Relaxed point defects in Ba2YAlPo5 (Cmc21)

Each is one defect in a periodic cell, named by the atoms that it adds and removes. Nearby atoms may have rearranged, and its site needn't be the most stable one. Unless it was free, the lattice is the bulk crystal's, which may come from another functional.

One interstitial H atom (Al6Ba12HPo30Y6, charge +1), loosely relaxed in r2SCAN+rVV10:
55
Lattice="-6.8639 -10.2841 0 6.8639 -10.2841 0 0 0 14.4568" pbc="T T T"
Po 0.001 -14.341 0.163
Po -2.269 -4.074 0.176
Po 2.294 -4.081 0.164
Y -2.286 -14.406 2.28
Y 2.3 -14.408 2.279
Po -2.272 -11.094 2.296
Po 2.299 -11.103 2.292
Y 0.019 -4.122 2.279
Po 0.011 -0.814 2.275
Po -4.56 -7.191 2.538
Po 0.008 -7.197 2.541
Po 4.569 -7.19 2.539
Al -4.576 -11.566 3.841
Al 4.595 -11.57 3.842
Al 0.011 -11.579 3.855
Po 0.004 -14.253 4.538
Po -2.263 -3.963 4.537
Po 2.289 -3.954 4.543
Ba 0.004 -18.112 5.08
Ba -2.267 -7.846 5.106
Ba 2.295 -7.816 5.123
Po -4.577 -10.295 6.194
Po 0.026 -10.333 6.232
Po 4.588 -10.303 6.197
Ba -2.322 -12.88 7.086
Ba 2.345 -12.926 7.053
Ba 0.013 -2.6 7.186
Po -2.256 -16.483 7.42
Po 2.306 -16.501 7.391
Po 0.005 -6.206 7.41
Po 0.025 -19.835 9.504
Y 0.058 -16.66 9.459
Po -2.275 -9.453 9.513
Po 2.277 -9.488 9.496
Y 2.285 -6.151 9.506
Y -2.269 -6.144 9.523
Po -4.51 -13.365 9.775
Po 0.01 -13.287 9.797
Po 4.525 -13.35 9.762
H -0.906 -14.727 10.5
Al 4.579 -9.034 11.045
Al -4.553 -9.003 11.085
Al 0.003 -8.97 11.077
Po -2.256 -16.626 11.75
Po 2.274 -16.604 11.76
Po 0.018 -6.308 11.785
Ba 0.006 -2.468 12.323
Ba -2.329 -12.655 12.46
Ba 2.344 -12.708 12.462
Po 0.013 -10.239 13.428
Po 4.61 -10.229 13.427
Po -4.615 -10.233 13.452
Ba 0.004 -17.931 14.424
Ba -2.283 -7.673 14.406
Ba 2.291 -7.68 14.418

One interstitial H atom (Al6Ba12HPo30Y6, charge -1), loosely relaxed in r2SCAN+rVV10:
55
Lattice="-6.8639 -10.2841 0 6.8639 -10.2841 0 0 0 14.4568" pbc="T T T"
Ba 2.304 -7.705 0.009
Po -2.261 -4.079 0.123
Po -0.02 -14.344 0.265
Po 2.364 -4.065 0.269
Po -2.345 -10.976 2.103
Y 2.355 -14.342 2.263
Y -0.003 -4.1 2.252
Po -0.06 -0.781 2.281
Po 2.191 -11.099 2.474
Po -4.554 -7.182 2.499
Po -0.023 -7.184 2.523
Y -2.224 -14.18 2.627
Po 4.571 -7.063 2.595
Al -4.589 -11.553 3.754
Al 4.516 -11.567 3.853
Al -0.508 -11.822 4.032
H -1.974 -12.688 4.439
Po 0.328 -14.417 4.622
Po -2.227 -3.947 4.568
Po 2.142 -3.932 4.581
Ba 0.026 -18.13 5.081
Ba 2.255 -7.916 5.075
Ba -2.298 -7.78 5.093
Po -4.525 -10.318 6.134
Po -0.105 -10.342 6.222
Po 4.603 -10.295 6.223
Ba -2.291 -12.998 7.081
Ba 2.305 -12.844 7.187
Ba 0.019 -2.563 7.206
Po -2.3 -16.559 7.405
Po 2.294 -16.496 7.431
Po 0.014 -6.203 7.4
Po 0.007 -19.745 9.5
Y -0.011 -16.439 9.512
Po 2.285 -9.469 9.499
Po -2.29 -9.447 9.499
Y -2.276 -6.15 9.52
Y 2.291 -6.159 9.508
Po -4.527 -13.373 9.775
Po -0.023 -13.371 9.771
Po 4.593 -13.366 9.804
Al -4.573 -8.989 11.062
Al -0.003 -9.007 11.065
Al 4.575 -9.028 11.072
Po -2.296 -16.641 11.782
Po 2.272 -16.609 11.784
Po 0.022 -6.338 11.783
Ba -2.277 -12.779 12.428
Ba 2.269 -12.781 12.373
Ba 0.053 -2.491 12.377
Po 0.02 -10.261 13.419
Po 4.57 -10.289 13.42
Po -4.591 -10.25 13.414
Ba -0.019 -17.959 14.449
Ba -2.286 -7.688 14.385
